Relaxed surfaces of Hf3MgB8 (P6/mmm)

Miller indices refer to the conventional cell with roughly a = 3.1 Å, c = 14.0 Å. A slab's termination, or an adsorbate's site, needn't be the most stable one. Unless it was free, the lattice is the bulk crystal's, which may come from another functional.

A (0001) slab (16 B, 6 Hf and 2 Mg atoms), relaxed in r2SCAN:
24
Lattice="3.1215 0 0 0 5.4067 0 0 0 29.0272" pbc="T T F"
Mg 0 0 7.746
B 1.561 0.925 9.316
B 0 1.817 9.322
B 0 3.59 9.322
B 1.561 4.482 9.316
Hf 0 0 11.019
Hf 1.561 2.703 11.01
B 1.561 0.903 12.77
B 0 1.804 12.772
B 0 3.603 12.772
B 1.561 4.503 12.77
Hf 0 0 14.51
Hf 1.561 2.703 14.518
B 1.561 0.9 16.255
B 0 1.8 16.258
B 0 3.607 16.258
B 1.561 4.507 16.255
Hf 0 0 18.017
Hf 1.561 2.703 18.008
B 1.561 0.886 19.705
B 0 1.778 19.712
B 0 3.628 19.712
B 1.561 4.52 19.705
Mg 1.561 2.703 21.281

A (0001) slab (8 B, 3 Hf and 1 Mg atoms), relaxed in r2SCAN with the first 6 atoms held:
12
Lattice="3.1215 0 0 -1.5608 2.7033 0 0 0 27.2334" pbc="T T F"
Hf 0 0 11.03
B 1.561 0.901 12.771
B 0 1.802 12.771
Hf 0 0 14.514
B 1.561 0.901 16.256
B 0 1.802 16.256
Mg 0 0 7.533
B 1.561 0.901 9.3
B 0 1.802 9.3
Hf 0 0 18.041
B 1.561 0.901 19.661
B 0 1.802 19.661
